Relaxed surfaces of Cs3Mo2N5 (R-3c)

Miller indices refer to the conventional cell with roughly a = 13.2 Å, c = 28.4 Å. A slab's termination, or an adsorbate's site, needn't be the most stable one. Unless it was free, the lattice is the bulk crystal's, which may come from another functional.

A (01-12) slab (36 Cs, 24 Mo and 60 N atoms), relaxed in r2SCAN:
120
Lattice="12.113 0 0 0 13.1262 0 0 0 34.116" pbc="T T F"
Cs 7.693 10.51 8.313
N 8.063 7.525 8.67
N 5.171 8.078 8.746
Cs 9.14 4.754 8.991
N 10.543 11.669 9.251
Cs 3.02 6.022 9.382
Cs 3.267 1.928 9.505
N 6.103 2.839 9.529
Mo 0.068 12.084 9.541
Mo 6.574 7.458 9.646
N 12.063 3.694 9.716
Cs 8.623 1.008 9.788
N 0.208 0.733 10.02
Cs 4.131 10.375 10.242
N 6.211 5.682 10.317
Cs 10.231 8.783 10.449
N 0.805 10.872 10.727
Mo 0.015 2.459 10.921
Mo 6.108 3.914 10.898
N 6.818 8.738 11.099
N 7.529 11.566 11.302
N 1.687 8.14 11.45
N 4.445 3.657 11.835
N 10.549 2.433 11.952
N 1.495 2.834 12.042
N 7.599 3.39 11.972
Mo 1.209 9.639 12.19
Mo 7.225 10.116 12.25
Cs 12.04 5.78 12.478
Cs 5.874 0.665 12.664
Cs 4.425 7.183 12.74
Cs 10.344 12.427 12.696
Mo 3.001 3.447 13.032
Mo 9.073 2.942 13.056
N 2.662 10.208 13.225
N 11.836 9.384 13.32
N 8.777 9.727 13.286
N 5.748 10.395 13.437
N 2.592 4.957 13.81
N 8.616 1.537 13.985
N 9.595 4.304 14.266
Mo 10.224 9.162 14.344
N 3.486 2.234 14.418
Mo 4.128 10.573 14.379
Cs 6.174 4.093 14.933
N 10.111 7.372 14.938
Cs 0.086 2.381 14.971
N 4.045 12.317 15.115
Cs 1.369 7.66 15.484
Mo 9.993 5.592 15.6
Cs 7.472 12.017 15.588
Mo 3.941 0.969 15.747
N 4.089 9.435 15.705
N 10.253 10.192 15.752
Cs 6.977 8.296 15.88
Cs 0.926 11.437 15.935
N 11.56 5.19 16.252
N 5.523 1.388 16.356
Cs 2.636 4.278 17.003
N 8.671 5.49 16.955
Cs 8.698 2.285 17.113
N 2.663 1.074 17.161
N 5.812 5.175 17.76
N 11.887 1.373 17.864
Cs 10.409 8.252 18.181
Cs 4.358 11.393 18.236
Mo 7.393 5.594 18.369
N 1.082 9.497 18.364
N 7.246 10.254 18.411
Mo 1.342 0.971 18.516
Cs 3.863 7.672 18.528
Cs 9.966 12.03 18.632
N 7.29 7.372 19.001
Cs 11.249 4.182 19.145
Cs 5.161 2.47 19.183
N 1.223 12.317 19.178
N 7.848 4.329 19.698
Mo 7.207 9.116 19.737
Mo 1.111 10.527 19.772
N 1.74 2.259 19.85
N 2.719 5.026 20.131
N 8.743 1.606 20.306
N 5.587 9.294 20.679
N 2.557 9.962 20.83
N 11.611 10.306 20.796
N 8.672 9.481 20.891
Mo 8.334 3.117 21.084
Mo 2.261 3.621 21.06
Cs 0.991 7.263 21.42
Cs 6.91 12.507 21.376
Cs 5.461 5.899 21.452
Cs 11.407 0.783 21.638
Mo 4.109 9.574 21.866
Mo 10.126 10.051 21.926
N 3.736 3.173 22.144
N 9.839 3.729 22.074
N 0.786 4.13 22.164
N 6.89 2.906 22.281
N 9.648 11.55 22.666
N 3.806 8.124 22.814
N 4.517 10.952 23.017
Mo 5.227 2.649 23.217
Mo 11.32 4.104 23.195
N 10.53 8.817 23.389
Cs 1.104 10.906 23.667
N 5.124 0.882 23.799
Cs 7.204 9.314 23.874
N 11.127 5.83 24.096
Cs 2.712 5.555 24.328
N 11.385 2.869 24.4
Mo 4.761 12.232 24.47
N 5.232 3.724 24.587
Cs 8.068 4.635 24.611
Mo 11.266 7.606 24.575
Cs 8.315 0.541 24.734
N 0.792 8.02 24.865
Cs 2.195 1.809 25.125
N 6.164 11.612 25.37
N 3.272 12.164 25.446
Cs 3.642 9.179 25.803

A (01-12) slab (36 Cs, 24 Mo and 60 N atoms), relaxed in r2SCAN with the first 58 atoms held:
120
Lattice="12.113 0 0 0 13.1262 0 0 0 33.3621" pbc="T T F"
Cs 9.339 0.713 12.645
Cs 3.283 5.85 12.645
Cs 10.942 7.276 12.603
Cs 4.885 12.413 12.603
Mo 2.011 9.586 13.04
Mo 8.067 10.103 13.04
N 1.594 3.054 13.266
N 7.65 3.509 13.266
N 4.676 2.735 13.363
N 10.733 3.828 13.363
N 1.602 8.109 13.877
N 7.658 11.581 13.877
N 8.519 8.816 14.35
N 2.463 10.874 14.35
Mo 3.063 2.568 14.353
Mo 9.12 3.995 14.353
Cs 5.129 8.98 14.948
Cs 11.186 10.709 14.948
N 2.958 0.802 15.026
N 9.015 5.761 15.026
Cs 6.412 1.133 15.527
Cs 0.356 5.43 15.527
N 9.139 2.912 15.723
N 3.082 3.651 15.723
Mo 8.941 7.535 15.678
Mo 2.884 12.155 15.678
Cs 11.958 1.704 15.911
Cs 5.902 4.859 15.911
N 10.523 7.929 16.304
N 4.466 11.76 16.304
N 7.64 7.656 17.058
Cs 1.583 8.829 17.058
Cs 7.64 10.86 17.058
N 1.583 12.033 17.058
N 4.757 7.929 17.812
N 10.814 11.76 17.812
Cs 3.321 1.704 18.205
Cs 9.378 4.859 18.205
N 6.141 2.912 18.393
N 0.085 3.651 18.393
Mo 6.339 7.535 18.437
Mo 0.283 12.155 18.437
Cs 8.868 1.133 18.589
Cs 2.811 5.43 18.589
N 0.208 0.802 19.09
N 6.265 5.761 19.09
Cs 10.151 8.98 19.168
Cs 4.094 10.709 19.168
Mo 0.103 2.568 19.763
Mo 6.16 3.995 19.763
N 6.761 8.816 19.766
N 0.704 10.874 19.766
N 1.565 8.109 20.239
N 7.622 11.581 20.239
N 10.604 2.735 20.753
N 4.547 3.828 20.753
N 1.573 3.054 20.85
N 7.63 3.509 20.85
Cs 6.731 2.485 8.21
Cs 0.675 4.078 8.21
N 0.681 1.101 8.459
N 6.737 5.462 8.459
N 9.858 1.537 8.811
N 3.801 5.027 8.811
Cs 8.151 8.203 9.143
Cs 2.095 11.486 9.143
Mo 11.388 0.954 9.543
Mo 5.332 5.609 9.543
N 11.104 9.35 9.598
N 5.048 10.34 9.598
Cs 1.75 7.608 9.702
Cs 7.807 12.082 9.702
N 5.166 7.426 10.178
N 11.223 12.264 10.178
Cs 3.089 2.398 10.382
Cs 9.145 4.166 10.382
Mo 5.088 9.165 10.882
Mo 11.144 10.524 10.882
N 11.758 2.187 11.005
N 5.702 4.376 11.005
N 6.549 1.585 11.275
N 0.492 4.978 11.275
N 3.481 9.287 11.916
N 9.538 10.402 11.916
N 6.581 9.601 11.982
N 0.524 10.089 11.982
Mo 6.159 3.039 12.193
Mo 0.103 3.524 12.193
Mo 1.162 9.583 21.072
Mo 7.218 10.107 21.072
Cs 5.941 0.685 21.397
Cs 11.997 5.878 21.397
Cs 4.349 7.287 21.458
Cs 10.405 12.403 21.458
Mo 9.116 3.002 21.891
Mo 3.06 3.561 21.891
N 8.73 9.602 22.087
N 2.674 10.088 22.087
N 11.825 9.245 22.282
N 5.769 10.444 22.282
N 8.686 1.495 22.631
N 2.629 5.068 22.631
Mo 10.176 9.125 23.207
Mo 4.119 10.565 23.207
N 3.429 2.303 23.311
N 9.485 4.26 23.311
Cs 0.156 2.591 23.89
Cs 6.212 3.972 23.89
N 9.876 7.367 23.937
N 3.82 12.322 23.937
Mo 4.004 0.964 24.472
Mo 10.06 5.599 24.472
Cs 1.671 7.364 24.458
N 4.121 9.426 24.513
N 10.177 10.263 24.513
Cs 7.727 12.326 24.458
Cs 6.95 8.498 24.666
Cs 0.894 11.192 24.666
N 5.621 1.288 24.902
N 11.678 5.275 24.902

A (10-11) slab (18 Cs, 12 Mo and 30 N atoms), relaxed in r2SCAN with the first 22 atoms held:
60
Lattice="12.113 0 0 -5.0008 11.0325 0 0 0 25.937" pbc="T T F"
N 1.594 1.653 10.895
Cs 5.902 4.852 11.018
N 1.565 10.264 10.981
N 4.676 1.54 11.21
Mo 3.063 2.237 11.932
N 3.082 3.983 11.877
Cs 2.811 7.344 12.152
N 6.265 7.944 12.184
Cs -2.735 6.696 12.383
Cs 4.338 10.793 12.408
N 9.139 3.543 12.472
N 0.085 6.128 13.465
Cs -0.116 9.911 13.529
Cs -0.155 2.976 13.554
N 2.958 1.727 13.753
Cs 6.412 2.327 13.785
Mo 6.16 7.434 14.005
N 6.141 5.689 14.06
N 4.547 8.131 14.727
Cs 3.321 4.819 14.919
N 7.63 8.019 15.042
N 2.657 10.44 14.956
Cs 9.313 0.088 8.238
Cs 3.357 2.312 8.176
N 0.523 1.326 8.258
N 5.698 0.419 8.559
Cs 1.365 8.617 8.57
Mo 9.027 6.284 8.782
N -1.531 7.036 8.884
N 7.745 7.4 9.459
N 9.078 4.745 9.743
N 4.789 8.235 9.657
Cs -2.152 9.874 9.741
Mo 0.1 1.09 9.912
Mo 6.161 0.783 10.237
N 6.774 10.282 10.192
Cs 0.338 4.804 10.277
N 7.727 1.979 10.379
N 10.742 2.189 10.405
Mo 6.35 8.471 10.367
Mo 9.14 3.083 10.779
Mo 0.084 6.588 15.158
N -1.519 7.482 15.532
Mo 2.874 1.201 15.57
N 1.496 7.693 15.558
Cs 8.885 4.868 15.66
Mo 3.063 8.888 15.7
N -2.551 10.422 15.745
Mo -2.99 8.581 16.025
N 0.145 4.926 16.194
Cs 6.374 10.829 16.196
N 4.435 1.437 16.28
N 1.478 2.271 16.478
N 10.755 2.635 17.053
Mo 0.197 3.388 17.155
Cs 7.859 1.054 17.367
N 3.526 9.252 17.378
N -3.412 8.345 17.679
Cs -0.09 9.584 17.699
Cs 5.866 7.36 17.761

A (11-20) slab (36 Cs, 24 Mo and 60 N atoms), relaxed in r2SCAN:
120
Lattice="12.113 0 0 -2.1113 17.736 0 0 0 28.0803" pbc="T T F"
Cs 0.83 9.18 8.298
Cs 8.116 17.424 8.298
Mo 3.208 11.931 8.436
Mo 5.738 14.673 8.436
N 3.932 2.678 8.643
N 7.126 6.19 8.643
N 4.473 13.302 8.583
Cs 0.767 2.836 8.69
Cs 10.29 6.032 8.69
N 1.627 12.451 8.86
N 7.319 14.153 8.86
Cs 7.198 3.245 9.096
Cs 3.86 5.623 9.096
N 10.301 10.044 9.15
N -1.355 16.56 9.15
Cs -1.583 13.302 9.446
N 3.641 10.513 9.493
N 5.305 16.091 9.493
Cs 7.097 11.072 9.695
Cs 1.849 15.532 9.695
Mo 4.016 1.883 10.221
Mo 7.041 6.985 10.221
N 10.093 3.186 10.288
N 0.964 5.682 10.288
N 5.547 0.691 10.448
N 5.51 8.177 10.448
N 2.384 0.909 10.565
N 8.674 7.959 10.565
Mo 10.082 9.187 10.65
Mo -1.136 17.417 10.65
N 11.503 0.694 10.917
N -0.445 8.174 10.917
Mo 4.044 9.207 10.893
Mo 4.902 17.397 10.893
N 8.476 0.817 11.148
N 2.581 8.051 11.148
Mo 10.071 1.825 11.39
N 4.123 3.211 11.407
N 6.934 5.657 11.407
Mo 0.986 7.043 11.39
Cs 0.885 11.214 11.719
Cs 8.061 15.39 11.719
Cs 4.473 13.302 11.76
N 9.755 10.48 12.006
N -0.809 16.124 12.006
N 4.389 10.115 12.346
N 4.557 16.489 12.346
Cs 1.192 3.282 12.394
Cs 9.865 5.586 12.394
N 7.676 12.488 12.578
N 1.27 14.116 12.578
Cs 6.807 2.956 12.947
Cs 4.25 5.912 12.947
N -1.583 13.302 12.955
Mo 9.239 11.909 13.102
Mo -0.293 14.695 13.102
N 10.118 2.499 13.154
N 0.94 6.369 13.154
Cs 7.154 8.881 13.329
Cs 1.792 17.723 13.329
Cs 8.209 0.013 14.752
Cs 2.848 8.855 14.752
N 9.062 11.367 14.927
N -0.116 15.237 14.927
Mo 10.295 3.041 14.978
Mo 0.762 5.827 14.978
N -0.528 4.434 15.125
Cs 5.752 11.824 15.133
Cs 3.194 14.78 15.133
N 8.732 3.62 15.502
N 2.325 5.248 15.502
N 5.445 1.247 15.735
N 5.612 7.621 15.735
Cs 0.136 12.149 15.686
Cs 8.81 14.454 15.686
N 10.811 1.612 16.074
N 0.247 7.256 16.074
Cs 5.529 4.434 16.32
Cs 1.94 2.346 16.362
Cs 9.117 6.522 16.362
Mo 9.016 10.692 16.691
N 3.067 12.079 16.673
N 5.879 14.525 16.673
Mo -0.07 15.911 16.691
N 7.421 9.685 16.932
N 1.525 16.919 16.932
Mo 5.099 0.339 17.188
Mo 5.958 8.529 17.188
N 10.447 9.562 17.163
N -1.501 17.042 17.163
Mo 11.137 0.319 17.43
Mo -0.08 8.549 17.43
N 1.328 9.777 17.515
N 7.618 16.827 17.515
N 4.492 9.559 17.632
N 4.454 17.045 17.632
N 9.037 12.054 17.792
N -0.091 14.55 17.792
Mo 2.961 10.751 17.859
Mo 5.985 15.853 17.859
Cs 8.152 2.204 18.386
Cs 2.905 6.664 18.386
N 4.697 1.645 18.587
Cs -0.528 4.434 18.634
N 6.361 7.223 18.587
N 11.356 1.176 18.931
N -0.299 7.692 18.931
Cs 6.142 12.113 18.985
Cs 2.804 14.491 18.985
N 2.683 3.583 19.221
N 8.375 5.285 19.221
N 2.876 11.546 19.437
Cs -0.289 11.704 19.39
Cs 9.235 14.9 19.39
N 6.07 15.058 19.437
N 5.529 4.434 19.497
Mo 4.264 3.063 19.644
Mo 6.793 5.805 19.644
Cs 1.886 0.312 19.782
Cs 9.171 8.556 19.782

A (11-23) slab (36 Cs, 24 Mo and 60 N atoms), relaxed in r2SCAN with the first 54 atoms held:
120
Lattice="12.113 0 0 -5.0008 21.5943 0 0 0 29.6037" pbc="T T F"
Cs 4.885 2.983 12.38
Mo 0.283 17.112 12.416
Cs 0.356 9.785 12.524
Cs 1.583 13.513 12.524
N 9.548 0.845 12.556
Mo 3.063 6.694 12.628
N 0.518 0.593 12.776
N 6.574 0.179 12.962
N 7.64 12.444 13.005
N -1.509 21.442 13.005
Cs 5.902 9.422 13.108
N 3.082 8.244 13.433
N 4.757 13.002 13.58
Mo 8.067 1.056 13.727
N 9.139 7.57 13.737
Cs 4.094 16.094 13.676
Mo 2.011 0.585 13.94
N 7.658 2.747 13.884
N 2.958 5.359 13.967
N 0.704 16.489 14.154
Cs 6.412 5.867 14.288
Mo 6.339 12.899 14.313
N 7.622 17.328 14.294
Cs -0.155 6.546 14.404
Cs -1.962 14.517 14.386
Cs 5.941 19.893 14.49
N 2.463 2.297 14.605
N 6.761 14.613 14.999
Cs -1.718 18.61 15.114
Cs 11.186 2.392 15.218
Cs 9.378 10.364 15.2
Mo 2.884 4.01 15.291
Cs 2.811 11.042 15.315
N -3.399 21.176 15.31
N 8.519 0.42 15.45
N 6.265 11.55 15.637
N 1.565 14.162 15.72
Mo 7.213 16.325 15.664
Cs 5.129 0.816 15.928
N 0.085 9.34 15.867
Mo 1.156 15.853 15.876
N 4.466 3.907 16.023
N 6.141 8.666 16.171
Cs 3.321 7.487 16.495
N 1.583 4.466 16.598
N 2.649 16.73 16.642
N 5.732 17.062 16.598
N -3.407 16.316 16.828
Mo 6.16 10.216 16.975
N -0.325 16.065 17.047
Cs 7.64 3.397 17.08
Cs 8.868 7.124 17.08
Cs 4.338 13.926 17.224
Mo 3.94 21.392 17.188
Cs 9.067 6.485 8.328
N 9.612 3.415 8.557
N 5.946 6.578 8.866
N 0.347 7.42 8.925
Cs 3.279 7.835 8.95
Mo 11.232 3.122 8.972
N -0.209 4.65 9.708
Cs 7.537 1.594 9.84
Cs -0.659 14.923 9.773
N 11.327 1.63 10.074
Cs 2.425 1.164 10.176
Mo 0.091 6.486 10.336
N 0.045 21.375 10.482
N 6.708 4.464 10.626
Mo 6.218 6.174 10.559
Cs 3.081 19.306 10.925
N 6.084 20.413 11.039
N 7.718 7.246 11.217
N -1.379 7.184 11.311
N 1.447 16.349 11.289
N 1.599 6.694 11.427
Mo 11.127 0.452 11.607
N 4.664 6.524 11.673
Cs -3.157 19.092 11.67
Cs 9.383 4.242 11.937
Mo 8.962 11.738 11.86
Cs 7.725 15.495 11.934
Mo 9.184 7.977 12.04
N 9.228 9.934 11.973
N -1.638 12.578 11.968
N -1.369 16.509 12.003
Mo 0.114 20.884 12.159
N 0.288 19.041 12.296
N 3.934 19.463 17.307
Mo 4.109 17.62 17.445
N 10.592 0.4 17.601
N 10.862 4.332 17.635
N -0.005 6.976 17.631
Mo 0.04 8.932 17.564
Cs 1.498 1.414 17.669
Mo 0.262 5.171 17.744
Cs -0.16 12.668 17.667
N 4.559 10.386 17.931
Cs 7.379 19.412 17.934
Mo -1.904 16.458 17.997
N 7.625 10.216 18.177
N 7.777 0.561 18.315
N -1.511 9.725 18.292
N 1.505 9.664 18.387
N -1.861 18.091 18.565
Cs 1.142 19.198 18.678
Mo 3.005 10.735 19.044
N 2.515 12.445 18.977
N 4.178 17.129 19.121
Mo 9.132 10.424 19.267
Cs 6.799 15.746 19.427
N -2.103 15.28 19.53
Cs 9.882 1.987 19.831
Cs 1.687 15.315 19.764
N -2.681 12.259 19.896
Mo -2.008 13.788 20.632
Cs 5.945 9.074 20.654
N 8.876 9.489 20.679
N 3.277 10.332 20.737
N -0.388 13.495 21.046
Cs 0.156 10.424 21.275
